Relaxed structures: Mg3La4Co2

One point defect at a time was put into Mg3La4Co2: Mg vacancy (10-fold site); La vacancy (15-fold site). The perfect cell has 36 atoms. Its lattice was held, and the atoms relaxed.

A neutral Mg vacancy (10-fold site) in Mg3La4Co2 (P2/m), 36-atom cell, relaxed in r2SCAN:
{"group": "C2/m", "cell": {"a": 16.237, "b": 14.916, "c": 9.111, "beta": 118.0}, "sites": [["Co", "4i", 0.187, 0.5, 0.0705], ["Co", "4i", 0.2327, 0.5, 0.8598], ["Co", "8j", 0.1895, 0.2375, 0.044], ["La", "8j", 0.1013, 0.369, 0.8038], ["La", "8j", 0.1233, 0.1209, 0.8376], ["La", "8j", 0.1885, 0.3748, 0.2615], ["La", "8j", 0.1972, 0.1224, 0.2746], ["Mg", "2b", 0, 0.5, 0], ["Mg", "4g", 0, 0.248, 0], ["Mg", "4i", 0.0896, 0, 0.475], ["Mg", "4i", 0.0979, 0.5, 0.4938], ["Mg", "8j", 0.0906, 0.2382, 0.4682]]}

A neutral Mg vacancy (10-fold site) in Mg3La4Co2 (P2/m), 36-atom cell, relaxed in PBEsol:
{"group": "C2/m", "cell": {"a": 15.848, "b": 14.859, "c": 9.03, "beta": 119.04}, "sites": [["Co", "4i", 0.1968, 0.5, 0.0843], ["Co", "4i", 0.2393, 0.5, 0.8606], ["Co", "8j", 0.196, 0.2404, 0.0635], ["La", "8j", 0.106, 0.3706, 0.812], ["La", "8j", 0.1215, 0.1214, 0.8365], ["La", "8j", 0.1906, 0.3742, 0.2697], ["La", "8j", 0.1919, 0.1212, 0.2729], ["Mg", "2b", 0, 0.5, 0], ["Mg", "4g", 0, 0.251, 0], ["Mg", "4i", 0.0939, 0, 0.485], ["Mg", "4i", 0.0996, 0.5, 0.4955], ["Mg", "8j", 0.0939, 0.2434, 0.4761]]}

A neutral La vacancy (15-fold site) in Mg3La4Co2 (P2/m), 36-atom cell, relaxed in r2SCAN:
35
Lattice="4.5165 0 7.9124 -8.1148 7.458 0.2429 -8.1148 -7.458 0.2429" pbc="T T T"
Mg -8.036 -5.678 0.333
Mg -8.142 -1.824 0.329
Mg -8.142 1.824 0.329
Mg -8.036 5.678 0.333
Co -2.866 -1.856 0.457
Co -2.866 1.856 0.457
Co -10.996 -1.933 0.569
Co -10.996 1.933 0.569
La -5.346 -3.815 1.637
La -5.407 0 1.639
La -5.346 3.815 1.637
La -11.009 0 2.164
La -2.024 0 2.23
La -10.011 -3.776 2.453
La -10.011 3.776 2.453
Mg -7.315 -5.82 3.787
Mg -7.539 -1.745 3.828
Mg -7.539 1.745 3.828
Mg -7.315 5.82 3.787
Mg -4.255 -1.874 4.479
Mg -4.255 1.874 4.479
Mg -4.19 -5.636 4.611
Mg -4.19 5.636 4.611
La -1.611 -3.744 6.045
La -1.598 0 6.006
La -1.611 3.744 6.045
La -9.581 0 6.342
La 1.852 0 6.561
La -6.255 -3.787 6.726
La -6.209 0 6.687
La -6.255 3.787 6.726
Co -0.76 -1.825 7.756
Co -0.76 1.825 7.756
Co -8.844 -1.93 7.91
Co -8.844 1.93 7.91

A neutral La vacancy (15-fold site) in Mg3La4Co2 (P2/m), 36-atom cell, relaxed in PBEsol:
35
Lattice="4.515 0 7.8207 -7.9228 7.4296 0.132 -7.9228 -7.4296 0.132" pbc="T T T"
Mg -7.852 -5.651 0.207
Mg -7.95 -1.801 0.23
Mg -7.95 1.801 0.23
Mg -7.852 5.651 0.207
Co -10.723 -1.935 0.44
Co -10.723 1.935 0.44
Co -2.795 -1.848 0.487
Co -2.795 1.848 0.487
La -5.218 -3.799 1.537
La -5.218 3.799 1.537
La -5.246 0 1.556
La -10.86 0 1.984
La -1.933 0 2.201
La -9.78 -3.761 2.303
La -9.78 3.761 2.303
Mg -7.094 -5.795 3.636
Mg -7.094 5.795 3.636
Mg -7.348 -1.753 3.676
Mg -7.348 1.753 3.676
Mg -4.077 -1.891 4.311
Mg -4.077 1.891 4.311
Mg -3.982 -5.558 4.477
Mg -3.982 5.558 4.477
La -1.49 0 5.824
La -1.445 -3.701 5.876
La -1.445 3.701 5.876
La -9.29 0 6.053
La -5.997 -3.778 6.512
La -5.975 0 6.453
La 1.883 0 6.461
La -5.997 3.778 6.512
Co -0.646 -1.827 7.548
Co -0.646 1.827 7.548
Co -8.518 -1.896 7.605
Co -8.518 1.896 7.605
